Relaxed structures: I4/mcm Pt3Ge(112) on Im-3m W(110)

1 cell of Pt3Ge(112) on 6 of W(110), with [11-1] along [1-1-1]; the film is strained by −0.9% and −2.0% in the plane and +3.0% along its normal. The learned potential PET-MAD placed the film on the substrate, for up to three pairs of terminations. DFT then relaxed up to 6 Å on each side of the interface, with the rest of the substrate held and the rest of the film rigid, and the same atoms of each slab alone.

The interface (10 Ge, 30 Pt and 36 W atoms), relaxed in r2SCAN+rVV10:
76
Lattice="-5.4713 0 0 0 -7.7376 0 0 0 40.32" pbc="T T F"
W -4.559 -6.445 6.833
W -1.823 -6.445 6.833
W -5.47 -3.866 6.833
W -2.735 -3.866 6.833
W -3.647 -1.287 6.833
W -0.911 -1.287 6.833
W -5.47 -7.736 8.984
W -2.734 -7.736 8.984
W -3.646 -5.157 8.984
W -0.911 -5.157 8.984
W -4.558 -2.578 8.984
W -1.823 -2.578 8.984
W -4.559 -6.448 11.212
W -1.824 -6.448 11.212
W -2.736 -3.869 11.212
W 0 -3.869 11.212
W -3.647 -1.29 11.212
W -0.912 -1.29 11.212
W -3.646 -5.159 13.442
W -4.555 -2.586 13.449
W -1.819 -2.586 13.448
W -2.736 -0.001 13.444
W -0.001 -0.001 13.441
W -0.911 -5.157 13.455
W -4.555 -6.453 15.683
W -1.816 -6.443 15.676
W -5.461 -3.879 15.697
W -2.723 -3.873 15.716
W -3.638 -1.304 15.655
W -0.899 -1.304 15.67
W -5.424 -7.727 17.848
W -2.697 -0.046 17.84
W -3.656 -5.229 17.927
W -4.519 -2.598 17.903
W -1.774 -2.564 17.918
W -0.908 -5.157 17.961
Pt -2.295 -6.339 20.012
Pt -3.085 -3.711 20.009
Pt -5.07 -6.177 20.149
Pt -0.378 -3.398 20.101
Pt -3.863 -1.059 20.056
Ge -1.15 -0.919 20.068
Ge -3.647 -5.229 22.037
Pt -1.227 -5.034 22.116
Pt -0.287 -1.326 22.3
Ge -3.219 -1.313 22.387
Pt -4.795 -3.645 23.547
Pt -2.18 -7.175 23.586
Pt -4.927 -6.646 23.564
Pt -2.102 -3.04 23.672
Pt -3.993 -1.234 24.828
Ge -0.925 -1.206 24.902
Ge -0.612 -5.088 25.151
Pt -3.061 -5.106 25.272
Pt -2.177 -7.508 26.479
Pt -4.912 -6.941 26.483
Pt -4.91 -3.274 26.481
Pt -2.175 -2.706 26.481
Pt -1.29 -5.107 27.691
Ge -3.714 -5.109 27.775
Ge -3.432 -1.238 28.064
Pt -0.371 -1.239 28.186
Pt -2.151 -7.162 29.38
Pt -4.877 -6.548 29.405
Pt -4.878 -3.665 29.401
Pt -2.155 -3.051 29.382
Ge -1.182 -5.107 30.443
Pt -3.967 -1.236 30.466
Ge -0.962 -1.24 30.876
Pt -3.491 -5.105 31.352
Pt -5.129 -7.198 32.224
Pt -5.128 -3.015 32.223
Pt -2.394 -7.481 32.259
Pt -2.394 -2.732 32.265
Pt -1.127 -5.105 32.794
Ge -3.975 -1.235 33.462

The strained slab of I4/mcm Pt3Ge(112) alone (10 Ge and 30 Pt atoms), relaxed in r2SCAN+rVV10:
40
Lattice="-5.4713 0 0 0 -7.7376 0 0 0 28" pbc="T T F"
Ge -0.34 -1.27 7.091
Pt -3.175 -5.139 7.725
Pt -1.948 -7.515 8.253
Pt -4.671 -7.21 8.302
Pt -4.671 -3.067 8.301
Pt -1.948 -2.762 8.252
Pt -0.84 -5.139 9.117
Ge -3.377 -1.271 9.645
Ge -3.12 -5.14 10.078
Pt -0.371 -1.27 10.082
Pt -2.127 -7.181 11.111
Pt -4.881 -6.585 11.076
Pt -4.88 -3.693 11.075
Pt -2.127 -3.098 11.111
Pt -3.884 -1.271 12.277
Ge -0.796 -1.271 12.56
Ge -0.603 -5.139 12.686
Pt -3.036 -5.14 12.778
Pt -2.152 -7.541 13.985
Pt -4.887 -6.974 13.989
Pt -4.885 -3.307 13.987
Pt -2.15 -2.739 13.987
Pt -1.265 -5.14 15.197
Ge -3.689 -5.142 15.281
Ge -3.407 -1.271 15.57
Pt -0.346 -1.272 15.691
Pt -2.126 -7.195 16.885
Pt -4.852 -6.581 16.911
Pt -4.853 -3.698 16.907
Pt -2.13 -3.084 16.888
Ge -1.157 -5.14 17.949
Pt -3.942 -1.269 17.972
Ge -0.937 -1.273 18.381
Pt -3.466 -5.138 18.858
Pt -5.104 -7.231 19.73
Pt -5.103 -3.048 19.729
Pt -2.369 -7.513 19.765
Pt -2.369 -2.765 19.77
Pt -1.102 -5.138 20.299
Ge -3.95 -1.268 20.968

The interface (10 Ge, 30 Pt and 36 W atoms), relaxed in r2SCAN+rVV10:
76
Lattice="-5.4713 0 0 0 -7.7376 0 0 0 40.32" pbc="T T F"
W -4.559 -6.445 6.86
W -1.823 -6.445 6.86
W -5.47 -3.866 6.86
W -2.735 -3.866 6.86
W -3.647 -1.287 6.86
W -0.911 -1.287 6.86
W -5.47 -7.736 9.011
W -2.734 -7.736 9.011
W -3.646 -5.157 9.011
W -0.911 -5.157 9.011
W -4.558 -2.578 9.011
W -1.823 -2.578 9.011
W -4.559 -6.448 11.239
W -1.824 -6.448 11.239
W -2.736 -3.869 11.239
W 0 -3.869 11.239
W -3.647 -1.29 11.239
W -0.912 -1.29 11.239
W -0.005 -7.736 13.468
W -3.648 -5.163 13.478
W -0.909 -5.162 13.471
W -4.565 -2.579 13.47
W -1.827 -2.584 13.469
W -2.738 0 13.479
W -1.832 -6.459 15.723
W -4.562 -6.438 15.729
W -5.467 -3.868 15.709
W -2.733 -3.876 15.698
W -3.66 -1.29 15.69
W -0.932 -1.303 15.717
W -0.888 -5.124 17.923
W -4.53 -2.561 17.912
W -1.868 -2.625 17.924
W -0.057 -0.032 17.881
W -3.586 -5.135 17.952
W -2.802 -0.028 17.953
Pt -4.596 -6.611 20.026
Pt -1.835 -6.35 19.988
Pt -5.266 -3.85 20.013
Pt -1.049 -1.343 20.046
Ge -3.621 -1.279 20.271
Ge -3.124 -4.668 21.125
Pt -1.317 -3.245 22.178
Pt -1.064 -7.269 22.347
Pt -4.038 -2.648 22.299
Pt -3.784 -7.564 22.41
Ge -0.31 -5.171 23.326
Pt -3.369 -5.146 23.517
Ge -5.304 -1.216 23.878
Pt -2.253 -1.371 24.016
Pt -1.341 -3.753 25.13
Pt -4.031 -7.202 25.223
Pt -1.292 -6.623 25.167
Pt -4.109 -3.118 25.17
Pt -0.442 -1.305 26.369
Ge -2.866 -1.307 26.453
Ge -2.584 -5.174 26.742
Pt -5.009 -5.173 26.824
Pt -4.125 -7.575 28.031
Pt -1.389 -7.008 28.035
Pt -1.387 -3.341 28.033
Pt -4.123 -2.773 28.033
Pt -3.212 -5.146 29.229
Ge -0.185 -5.101 29.336
Ge -5.328 -1.41 29.696
Pt -2.275 -1.317 29.766
Pt -4.206 -7.211 30.709
Pt -1.457 -6.609 30.791
Pt -4.044 -3.211 30.969
Pt -1.357 -3.766 31.202
Pt -0.229 -1.474 32.209
Ge -2.637 -1.654 32.291
Pt -4.919 -5.222 32.503
Ge -2.563 -5.315 32.722
Pt -3.826 -7.605 33.329
Pt -1.13 -7.084 33.471

The strained slab of I4/mcm Pt3Ge(112) alone (10 Ge and 30 Pt atoms), relaxed in r2SCAN+rVV10:
40
Lattice="-5.4713 0 0 0 -7.7376 0 0 0 26.88" pbc="T T F"
Pt -4.426 -6.944 6.68
Pt -1.634 -6.506 6.701
Pt -5.418 -4.555 7.294
Ge -3.001 -1.054 7.347
Pt -0.633 -1.189 7.44
Ge -3.08 -4.847 7.672
Pt -4.247 -2.624 8.802
Pt -1.59 -3.234 8.927
Pt -4.101 -7.542 9.28
Pt -1.347 -7.018 9.323
Ge -0.18 -5.012 9.993
Pt -3.235 -5.155 10.192
Ge -5.409 -1.339 10.658
Pt -2.371 -1.365 10.764
Pt -1.385 -3.754 11.84
Pt -4.156 -3.159 11.889
Pt -4.093 -7.173 11.996
Pt -1.351 -6.629 11.992
Pt -0.502 -1.296 13.123
Ge -2.926 -1.298 13.207
Ge -2.644 -5.165 13.496
Pt -5.069 -5.165 13.578
Pt -4.185 -7.566 14.785
Pt -1.448 -6.999 14.789
Pt -1.447 -3.332 14.787
Pt -4.183 -2.764 14.787
Pt -3.272 -5.138 15.983
Ge -0.245 -5.092 16.09
Ge -5.388 -1.401 16.45
Pt -2.335 -1.309 16.52
Pt -4.266 -7.202 17.463
Pt -1.517 -6.6 17.545
Pt -4.104 -3.202 17.723
Pt -1.417 -3.758 17.956
Ge -2.697 -1.645 19.044
Pt -0.289 -1.465 18.963
Pt -4.979 -5.214 19.257
Ge -2.623 -5.307 19.477
Pt -3.886 -7.596 20.083
Pt -1.19 -7.075 20.225

The interface (10 Ge, 30 Pt and 36 W atoms), relaxed in r2SCAN+rVV10:
76
Lattice="-5.4713 0 0 0 -7.7376 0 0 0 40.32" pbc="T T F"
W -4.559 -6.445 6.856
W -1.823 -6.445 6.856
W -5.47 -3.866 6.856
W -2.735 -3.866 6.856
W -3.647 -1.287 6.856
W -0.911 -1.287 6.856
W -5.47 -7.736 9.007
W -2.734 -7.736 9.007
W -3.646 -5.157 9.007
W -0.911 -5.157 9.007
W -4.558 -2.578 9.007
W -1.823 -2.578 9.007
W -4.559 -6.448 11.235
W -1.824 -6.448 11.235
W -2.736 -3.869 11.235
W 0 -3.869 11.235
W -3.647 -1.29 11.235
W -0.912 -1.29 11.235
W -2.735 -7.735 13.472
W -3.646 -5.162 13.464
W -0.909 -5.16 13.469
W -4.555 -2.578 13.461
W -1.82 -2.576 13.469
W -5.469 0.001 13.473
W -4.558 -6.463 15.719
W -1.82 -6.463 15.708
W -5.453 -3.882 15.707
W -2.728 -3.865 15.682
W -3.643 -1.286 15.722
W -0.9 -1.294 15.698
W -0.86 -5.167 17.904
W -3.564 -5.14 17.87
W -1.797 -2.603 17.869
W -4.532 -2.574 17.951
W -2.722 -0.038 17.964
W -0.007 -0.025 17.953
Pt -4.727 -6.18 20.027
Ge -2.202 -5.973 20.063
Pt -3.146 -3.588 20.148
Pt -0.403 -3.619 20.087
Ge -1.709 -1.38 20.166
Pt -4.46 -1.127 20.25
Pt -1.085 -7.333 21.725
Ge -5.455 -4.908 22.249
Pt -3.072 -5.421 22.373
Pt -2.593 -1.777 22.493
Ge -5.047 -1.372 22.778
Pt -1.383 -3.898 23.989
Pt -4.119 -3.421 24.04
Pt -3.845 -7.396 24.128
Pt -1.151 -6.839 24.249
Pt -0.375 -1.548 25.204
Ge -2.773 -1.527 25.371
Pt -4.916 -5.393 25.741
Ge -2.491 -5.394 25.66
Pt -4.032 -0.057 26.949
Pt -1.296 -7.228 26.953
Pt -1.294 -3.561 26.95
Pt -4.03 -2.993 26.951
Pt -3.145 -5.394 28.16
Ge -0.071 -5.397 28.21
Ge -5.264 -1.525 28.539
Pt -2.217 -1.524 28.626
Pt -1.295 -6.864 29.736
Pt -1.292 -3.922 29.732
Pt -4.042 -7.481 29.844
Pt -4.04 -3.304 29.848
Pt -0.521 -1.524 30.992
Ge -2.821 -5.391 31.126
Pt -5.265 -5.392 31.576
Ge -2.897 -1.525 31.579
Pt -1.712 -7.224 32.485
Pt -1.713 -3.564 32.481
Pt -4.476 -3.03 32.653
Pt -4.477 -0.018 32.651
Pt -3.404 -5.394 33.503

The strained slab of I4/mcm Pt3Ge(112) alone (10 Ge and 30 Pt atoms), relaxed in r2SCAN+rVV10:
40
Lattice="-5.4713 0 0 0 -7.7376 0 0 0 26.88" pbc="T T F"
Ge -2.146 -5.649 6.677
Ge -1.994 -1.782 6.755
Pt -4.636 -5.65 6.926
Pt -0.952 -7.514 7.792
Pt -0.951 -3.786 7.792
Pt -3.685 -0.29 7.85
Pt -3.685 -3.274 7.851
Pt -2.698 -5.651 9.186
Ge -5.11 -5.652 9.344
Ge -4.911 -1.782 9.375
Pt -1.86 -1.782 9.484
Pt -3.703 -7.731 10.77
Pt -0.969 -7.158 10.768
Pt -0.969 -4.145 10.766
Pt -3.704 -3.572 10.77
Pt -0.062 -1.783 11.963
Ge -2.473 -1.785 12.053
Ge -2.19 -5.652 12.343
Pt -4.615 -5.651 12.424
Pt -0.995 -7.486 13.636
Pt -0.993 -3.819 13.633
Pt -3.729 -3.25 13.633
Pt -3.731 -0.315 13.631
Pt -2.844 -5.652 14.843
Ge -5.242 -5.655 14.892
Ge -4.963 -1.783 15.222
Pt -1.916 -1.782 15.309
Pt -0.994 -7.122 16.419
Pt -0.991 -4.18 16.415
Pt -3.739 -3.562 16.53
Pt -3.741 -0.002 16.527
Pt -0.22 -1.782 17.675
Ge -2.52 -5.649 17.809
Pt -4.964 -5.65 18.259
Ge -2.596 -1.783 18.262
Pt -1.411 -7.482 19.168
Pt -1.412 -3.822 19.164
Pt -4.176 -3.287 19.336
Pt -4.176 -0.276 19.334
Pt -3.103 -5.651 20.185
